Relaxed structures from a DFT study of SiHOC(CH3)(CHC(CH3)(O)) adsorbed on Ir(111)

They can include metastable forms and reference structures, such as a clean host or a free molecule. Learned potentials proposed many of the starting structures, and made any amorphous part.

A slab (C5H8Ir96O2Si), relaxed in rev-vdW-DF2 with the first 64 atoms held:
112
Lattice="10.9144 0 0 -5.4572 9.4522 0 0 0 30" pbc="T T F"
Ir 1.364 0.788 6
Ir 4.093 0.788 6
Ir 6.822 0.788 6
Ir 9.55 0.788 6
Ir 0 3.151 6
Ir 2.729 3.151 6
Ir 5.457 3.151 6
Ir 8.186 3.151 6
Ir -1.364 5.514 6
Ir 1.364 5.514 6
Ir 4.093 5.514 6
Ir 6.822 5.514 6
Ir -2.729 7.877 6
Ir 0 7.877 6
Ir 2.729 7.877 6
Ir 5.457 7.877 6
Ir 0 0 8.228
Ir 2.729 0 8.228
Ir 5.457 0 8.228
Ir 8.186 0 8.228
Ir -1.364 2.363 8.228
Ir 1.364 2.363 8.228
Ir 4.093 2.363 8.228
Ir 6.822 2.363 8.228
Ir -2.729 4.726 8.228
Ir 0 4.726 8.228
Ir 2.729 4.726 8.228
Ir 5.457 4.726 8.228
Ir -4.093 7.089 8.228
Ir -1.364 7.089 8.228
Ir 1.364 7.089 8.228
Ir 4.093 7.089 8.228
Ir 0 1.575 10.456
Ir 2.729 1.575 10.456
Ir 5.457 1.575 10.456
Ir 8.186 1.575 10.456
Ir -1.364 3.938 10.456
Ir 1.364 3.938 10.456
Ir 4.093 3.938 10.456
Ir 6.822 3.938 10.456
Ir -2.729 6.301 10.456
Ir 0 6.301 10.456
Ir 2.729 6.301 10.456
Ir 5.457 6.301 10.456
Ir -4.093 8.665 10.456
Ir -1.364 8.665 10.456
Ir 1.364 8.665 10.456
Ir 4.093 8.665 10.456
Ir 1.364 0.788 12.684
Ir 4.093 0.788 12.684
Ir 6.822 0.788 12.684
Ir 9.55 0.788 12.684
Ir 0 3.151 12.684
Ir 2.729 3.151 12.684
Ir 5.457 3.151 12.684
Ir 8.186 3.151 12.684
Ir -1.364 5.514 12.684
Ir 1.364 5.514 12.684
Ir 4.093 5.514 12.684
Ir 6.822 5.514 12.684
Ir -2.729 7.877 12.684
Ir 0 7.877 12.684
Ir 2.729 7.877 12.684
Ir 5.457 7.877 12.684
Ir 8.184 0.002 14.878
Ir 1.374 2.355 14.895
Ir 4.099 2.37 14.915
Ir 6.82 2.365 14.902
Ir 9.553 2.353 14.892
Ir 0.006 4.729 14.884
Ir 2.744 4.741 14.921
Ir 5.441 4.733 14.935
Ir 8.179 4.731 14.898
Ir -1.363 7.085 14.898
Ir 1.393 7.08 14.922
Ir 4.104 7.085 14.939
Ir 6.804 7.082 14.921
Ir -2.723 9.447 14.873
Ir 0.007 9.437 14.906
Ir 5.46 9.436 14.912
Ir 1.33 3.928 17.05
Ir 2.739 1.548 17.054
Ir 5.483 1.537 17.076
Ir 0.015 1.611 17.09
Ir 8.182 1.584 17.072
Ir -1.354 3.932 17.073
Ir 4.111 3.879 17.125
Ir 6.855 3.922 17.076
Ir -2.697 6.287 17.084
Ir 0.007 6.288 17.077
Ir -4.021 8.65 17.147
Ir -1.352 8.655 17.076
Ir 1.384 8.653 17.078
Ir 4.057 8.701 17.122
Ir 2.756 6.289 17.232
Ir 5.489 6.286 17.202
Si 5.475 8.936 18.998
O 3.591 3.751 19.191
C 3.505 6.125 19.277
C 5.042 6.322 19.311
H 5.815 4.296 19.727
C 3.065 4.798 19.682
H 3.008 6.923 19.844
O 5.289 7.572 19.939
H 0.1 0.541 20.05
C 5.875 5.321 20.11
H 6.923 5.647 20.083
H 1.204 5.322 20.585
H 1.675 3.595 20.791
C 2.04 4.628 20.757
H 5.542 5.334 21.165
H 2.49 4.894 21.729

A slab (C5H8Ir96O2Si), relaxed in rev-vdW-DF2 with the first 64 atoms held:
112
Lattice="10.9144 0 0 -5.4572 9.4522 0 0 0 30" pbc="T T F"
Ir 1.364 0.788 6
Ir 4.093 0.788 6
Ir 6.822 0.788 6
Ir 9.55 0.788 6
Ir 0 3.151 6
Ir 2.729 3.151 6
Ir 5.457 3.151 6
Ir 8.186 3.151 6
Ir -1.364 5.514 6
Ir 1.364 5.514 6
Ir 4.093 5.514 6
Ir 6.822 5.514 6
Ir -2.729 7.877 6
Ir 0 7.877 6
Ir 2.729 7.877 6
Ir 5.457 7.877 6
Ir 0 0 8.228
Ir 2.729 0 8.228
Ir 5.457 0 8.228
Ir 8.186 0 8.228
Ir -1.364 2.363 8.228
Ir 1.364 2.363 8.228
Ir 4.093 2.363 8.228
Ir 6.822 2.363 8.228
Ir -2.729 4.726 8.228
Ir 0 4.726 8.228
Ir 2.729 4.726 8.228
Ir 5.457 4.726 8.228
Ir -4.093 7.089 8.228
Ir -1.364 7.089 8.228
Ir 1.364 7.089 8.228
Ir 4.093 7.089 8.228
Ir 0 1.575 10.456
Ir 2.729 1.575 10.456
Ir 5.457 1.575 10.456
Ir 8.186 1.575 10.456
Ir -1.364 3.938 10.456
Ir 1.364 3.938 10.456
Ir 4.093 3.938 10.456
Ir 6.822 3.938 10.456
Ir -2.729 6.301 10.456
Ir 0 6.301 10.456
Ir 2.729 6.301 10.456
Ir 5.457 6.301 10.456
Ir -4.093 8.665 10.456
Ir -1.364 8.665 10.456
Ir 1.364 8.665 10.456
Ir 4.093 8.665 10.456
Ir 1.364 0.788 12.684
Ir 4.093 0.788 12.684
Ir 6.822 0.788 12.684
Ir 9.55 0.788 12.684
Ir 0 3.151 12.684
Ir 2.729 3.151 12.684
Ir 5.457 3.151 12.684
Ir 8.186 3.151 12.684
Ir -1.364 5.514 12.684
Ir 1.364 5.514 12.684
Ir 4.093 5.514 12.684
Ir 6.822 5.514 12.684
Ir -2.729 7.877 12.684
Ir 0 7.877 12.684
Ir 2.729 7.877 12.684
Ir 5.457 7.877 12.684
Ir 2.738 0.005 14.873
Ir -1.359 2.355 14.89
Ir 1.365 2.351 14.908
Ir 4.09 2.381 14.927
Ir 6.827 2.369 14.903
Ir -2.729 4.727 14.904
Ir 0.006 4.72 14.889
Ir 2.738 4.728 14.923
Ir 5.45 4.736 14.927
Ir -1.361 7.085 14.896
Ir 1.381 7.077 14.909
Ir 4.098 7.079 14.917
Ir 6.808 7.078 14.905
Ir -5.443 9.449 14.911
Ir 0.008 9.448 14.895
Ir 2.757 9.441 14.921
Ir 2.751 1.566 17.07
Ir 5.48 1.553 17.074
Ir 8.172 1.594 17.076
Ir -1.348 3.922 17.081
Ir 1.333 3.921 17.067
Ir 4.127 3.91 17.135
Ir 6.849 3.943 17.084
Ir -2.701 6.278 17.082
Ir -0.003 6.286 17.074
Ir -3.965 8.614 17.111
Ir -1.329 8.661 17.077
Ir 1.357 8.663 17.067
Ir 4.041 8.676 17.082
Ir -0.002 1.595 17.212
Ir 2.708 6.281 17.179
Ir 5.468 6.335 17.191
Si 0.409 0.056 18.948
C 4.801 6.866 19.147
O 3.849 3.949 19.239
C 3.372 6.307 19.226
O 4.57 8.332 19.208
C 3.26 4.944 19.75
H 2.734 6.998 19.796
H 6.728 6.945 20.134
H 0.857 0.394 20.335
H 5.899 5.383 20.266
C 5.744 6.471 20.267
H 1.376 4.985 20.713
C 2.411 4.692 20.956
H 2.435 3.633 21.235
H 5.327 6.779 21.244
H 2.734 5.325 21.797

A slab (C5H8Ir96O2Si), relaxed in rev-vdW-DF2 with the first 64 atoms held:
112
Lattice="10.9144 0 0 -5.4572 9.4522 0 0 0 30" pbc="T T F"
Ir 1.364 0.788 6
Ir 4.093 0.788 6
Ir 6.822 0.788 6
Ir 9.55 0.788 6
Ir 0 3.151 6
Ir 2.729 3.151 6
Ir 5.457 3.151 6
Ir 8.186 3.151 6
Ir -1.364 5.514 6
Ir 1.364 5.514 6
Ir 4.093 5.514 6
Ir 6.822 5.514 6
Ir -2.729 7.877 6
Ir 0 7.877 6
Ir 2.729 7.877 6
Ir 5.457 7.877 6
Ir 0 0 8.228
Ir 2.729 0 8.228
Ir 5.457 0 8.228
Ir 8.186 0 8.228
Ir -1.364 2.363 8.228
Ir 1.364 2.363 8.228
Ir 4.093 2.363 8.228
Ir 6.822 2.363 8.228
Ir -2.729 4.726 8.228
Ir 0 4.726 8.228
Ir 2.729 4.726 8.228
Ir 5.457 4.726 8.228
Ir -4.093 7.089 8.228
Ir -1.364 7.089 8.228
Ir 1.364 7.089 8.228
Ir 4.093 7.089 8.228
Ir 0 1.575 10.456
Ir 2.729 1.575 10.456
Ir 5.457 1.575 10.456
Ir 8.186 1.575 10.456
Ir -1.364 3.938 10.456
Ir 1.364 3.938 10.456
Ir 4.093 3.938 10.456
Ir 6.822 3.938 10.456
Ir -2.729 6.301 10.456
Ir 0 6.301 10.456
Ir 2.729 6.301 10.456
Ir 5.457 6.301 10.456
Ir -4.093 8.665 10.456
Ir -1.364 8.665 10.456
Ir 1.364 8.665 10.456
Ir 4.093 8.665 10.456
Ir 1.364 0.788 12.684
Ir 4.093 0.788 12.684
Ir 6.822 0.788 12.684
Ir 9.55 0.788 12.684
Ir 0 3.151 12.684
Ir 2.729 3.151 12.684
Ir 5.457 3.151 12.684
Ir 8.186 3.151 12.684
Ir -1.364 5.514 12.684
Ir 1.364 5.514 12.684
Ir 4.093 5.514 12.684
Ir 6.822 5.514 12.684
Ir -2.729 7.877 12.684
Ir 0 7.877 12.684
Ir 2.729 7.877 12.684
Ir 5.457 7.877 12.684
Ir 1.366 2.361 14.89
Ir 4.096 2.376 14.89
Ir 6.829 2.36 14.884
Ir 9.547 2.364 14.893
Ir 0 4.729 14.89
Ir 2.748 4.731 14.898
Ir 5.472 4.744 14.925
Ir 8.178 4.73 14.909
Ir -1.358 7.081 14.887
Ir 1.381 7.08 14.909
Ir 4.099 7.076 14.91
Ir 6.809 7.062 14.94
Ir -2.74 9.438 14.893
Ir 0.006 9.445 14.91
Ir 2.744 9.44 14.909
Ir 5.441 9.419 14.937
Ir 0.016 1.587 17.073
Ir 2.734 1.575 17.076
Ir 5.452 1.577 17.074
Ir 8.185 1.587 17.064
Ir -1.313 3.911 17.091
Ir 1.37 3.932 17.076
Ir 4.092 3.902 17.064
Ir 6.81 3.89 17.146
Ir 0.012 6.296 17.07
Ir 2.704 6.304 17.148
Ir -4.068 8.682 17.072
Ir -1.372 8.659 17.078
Ir 1.327 8.693 17.067
Ir 4.068 8.693 17.129
Ir -2.679 6.319 17.156
Ir 5.479 6.319 17.32
Si 7.753 4.946 19.027
O 3.384 8.291 19.031
C 3.186 6.932 19.164
C 4.433 6.115 19.266
H 4.26 5.069 19.545
C 5.754 6.596 19.549
H -3.79 8.237 19.772
H 5.391 8.735 19.806
H 1.186 7.136 19.948
H -2.248 4.314 20.027
O 6.635 5.654 20.067
C 6.105 7.958 20.088
H 1.92 5.53 20.231
C 2.12 6.61 20.192
H 2.463 6.947 21.187
H 6.125 7.871 21.19

A slab (C5H8Ir96O2Si), relaxed in rev-vdW-DF2 with the first 64 atoms held:
112
Lattice="10.9144 0 0 -5.4572 9.4522 0 0 0 30" pbc="T T F"
Ir 1.364 0.788 6
Ir 4.093 0.788 6
Ir 6.822 0.788 6
Ir 9.55 0.788 6
Ir 0 3.151 6
Ir 2.729 3.151 6
Ir 5.457 3.151 6
Ir 8.186 3.151 6
Ir -1.364 5.514 6
Ir 1.364 5.514 6
Ir 4.093 5.514 6
Ir 6.822 5.514 6
Ir -2.729 7.877 6
Ir 0 7.877 6
Ir 2.729 7.877 6
Ir 5.457 7.877 6
Ir 0 0 8.228
Ir 2.729 0 8.228
Ir 5.457 0 8.228
Ir 8.186 0 8.228
Ir -1.364 2.363 8.228
Ir 1.364 2.363 8.228
Ir 4.093 2.363 8.228
Ir 6.822 2.363 8.228
Ir -2.729 4.726 8.228
Ir 0 4.726 8.228
Ir 2.729 4.726 8.228
Ir 5.457 4.726 8.228
Ir -4.093 7.089 8.228
Ir -1.364 7.089 8.228
Ir 1.364 7.089 8.228
Ir 4.093 7.089 8.228
Ir 0 1.575 10.456
Ir 2.729 1.575 10.456
Ir 5.457 1.575 10.456
Ir 8.186 1.575 10.456
Ir -1.364 3.938 10.456
Ir 1.364 3.938 10.456
Ir 4.093 3.938 10.456
Ir 6.822 3.938 10.456
Ir -2.729 6.301 10.456
Ir 0 6.301 10.456
Ir 2.729 6.301 10.456
Ir 5.457 6.301 10.456
Ir -4.093 8.665 10.456
Ir -1.364 8.665 10.456
Ir 1.364 8.665 10.456
Ir 4.093 8.665 10.456
Ir 1.364 0.788 12.684
Ir 4.093 0.788 12.684
Ir 6.822 0.788 12.684
Ir 9.55 0.788 12.684
Ir 0 3.151 12.684
Ir 2.729 3.151 12.684
Ir 5.457 3.151 12.684
Ir 8.186 3.151 12.684
Ir -1.364 5.514 12.684
Ir 1.364 5.514 12.684
Ir 4.093 5.514 12.684
Ir 6.822 5.514 12.684
Ir -2.729 7.877 12.684
Ir 0 7.877 12.684
Ir 2.729 7.877 12.684
Ir 5.457 7.877 12.684
Ir -1.353 2.37 14.891
Ir 1.377 2.381 14.914
Ir 4.096 2.363 14.878
Ir 6.819 2.37 14.896
Ir -2.731 4.734 14.895
Ir 0.018 4.738 14.928
Ir 2.73 4.733 14.94
Ir 5.448 4.733 14.914
Ir -1.347 7.075 14.928
Ir 1.365 7.078 14.912
Ir 4.093 7.066 14.917
Ir 6.826 7.075 14.896
Ir -5.449 9.438 14.885
Ir -2.727 9.442 14.906
Ir 0 9.448 14.898
Ir 2.735 9.443 14.892
Ir 2.754 1.547 17.071
Ir 0.002 1.554 17.059
Ir 5.459 1.578 17.071
Ir 8.201 1.579 17.07
Ir -1.387 3.925 17.066
Ir 1.375 3.888 17.129
Ir 4.109 3.9 17.138
Ir 6.853 3.92 17.086
Ir -2.724 6.29 17.085
Ir -4.089 8.654 17.079
Ir -1.361 8.662 17.081
Ir 1.349 8.718 17.051
Ir 4.123 8.688 17.063
Ir 0.012 6.292 17.238
Ir 5.476 6.32 17.206
Ir 2.708 6.382 17.157
Si 4.518 5.161 19.076
O 1.089 3.803 19.217
C 2.279 6.582 19.223
C 0.78 6.168 19.268
H 1.729 8.694 19.465
H 3.468 8.341 19.712
C 0.623 4.813 19.804
O 3.172 5.708 19.929
H 0.198 6.893 19.857
C 2.448 7.952 19.865
H 5.362 4.668 20.207
H 2.267 7.854 20.951
C -0.05 4.603 21.119
H -1.074 5.008 21.061
H -0.082 3.539 21.378
H 0.479 5.172 21.901
